Relaxed structures: F-43m GaAs(110) on Fm-3m HgF2(110)

1 cell of GaAs(110) on 1 of HgF2(110), with [1-10] along [1-10]; the film is strained by −1.9% and −1.9% in the plane and +1.2% along its normal. The learned potential PET-MAD placed the film on the substrate, for up to three pairs of terminations. DFT then relaxed up to 6 Å on each side of the interface, with the rest of the substrate held and the rest of the film rigid, and the same atoms of each slab alone.

The interface (12 As, 24 F, 12 Ga and 12 Hg atoms), relaxed in r2SCAN+rVV10:
60
Lattice="3.9174 0 0 0 5.54 0 0 0 60.48" pbc="T T F"
F 0.389 1.44 7.037
F 3.524 4.096 7.045
Hg 1.958 2.766 7.157
Hg 3.913 5.534 9.092
F 2.148 1.333 9.165
F 1.766 4.19 9.171
F 0.07 1.396 11.121
Hg 1.96 2.77 11.125
F 3.846 4.145 11.124
Hg 0 0 13.075
F 1.959 1.385 13.075
F 1.959 4.155 13.075
F 0 1.385 15.034
Hg 1.959 2.77 15.034
F 0 4.155 15.034
Hg 0 0 16.992
F 1.959 1.385 16.992
F 1.959 4.155 16.992
F 0 1.385 18.951
Hg 1.959 2.77 18.951
F 0 4.155 18.951
Hg 0 0 20.91
F 1.959 1.385 20.91
F 1.959 4.155 20.91
F 0 1.385 22.868
Hg 1.959 2.77 22.868
F 0 4.155 22.868
Hg 0 0.036 24.793
F 1.959 4.205 24.755
F 1.958 1.437 24.973
Hg 1.959 2.894 26.713
F 0.001 4.311 26.71
F 0 1.475 27.119
F 1.96 3.797 28.714
Hg 0.001 0.145 28.841
F 1.96 1.544 29.811
Ga 1.961 3.155 30.686
As 0.002 4.493 31.005
As 1.961 1.823 32.901
Ga 0.002 0.413 32.983
Ga 1.961 3.12 34.938
As 0.003 4.544 34.98
Ga 0.003 0.371 36.987
As 1.961 1.78 36.987
Ga 1.961 3.141 39.009
As 0.003 4.55 39.009
Ga 0.003 0.371 41.031
As 1.961 1.78 41.031
Ga 1.961 3.141 43.053
As 0.003 4.55 43.053
Ga 0.003 0.371 45.075
As 1.961 1.78 45.075
Ga 1.961 3.141 47.097
As 0.003 4.55 47.097
Ga 0.004 0.388 49.096
As 1.963 1.808 49.138
As 0.007 4.547 51.111
Ga 1.966 3.126 51.233
Ga 3.916 0.783 52.734
As 1.958 1.981 53.423

The strained slab of F-43m GaAs(110) alone (12 As and 12 Ga atoms), relaxed in r2SCAN+rVV10:
24
Lattice="3.9174 0 0 0 5.54 0 0 0 35.84" pbc="T T F"
As 3.916 4.747 6.539
Ga 1.956 3.548 7.226
Ga 0.008 0.35 8.729
As 1.966 1.772 8.849
As 0.003 4.568 10.824
Ga 1.962 3.149 10.866
Ga 0.003 0.364 12.866
As 1.962 1.773 12.866
Ga 1.961 3.134 14.888
As 0.003 4.543 14.888
Ga 0.003 0.364 16.91
As 1.962 1.773 16.91
Ga 1.961 3.134 18.932
As 0.003 4.543 18.932
Ga 0.003 0.364 20.954
As 1.962 1.773 20.954
Ga 1.961 3.134 22.976
As 0.003 4.543 22.976
Ga 0.005 0.381 24.975
As 1.963 1.8 25.017
As 0.007 4.54 26.99
Ga 1.966 3.119 27.111
Ga 3.916 0.776 28.613
As 1.958 1.974 29.301
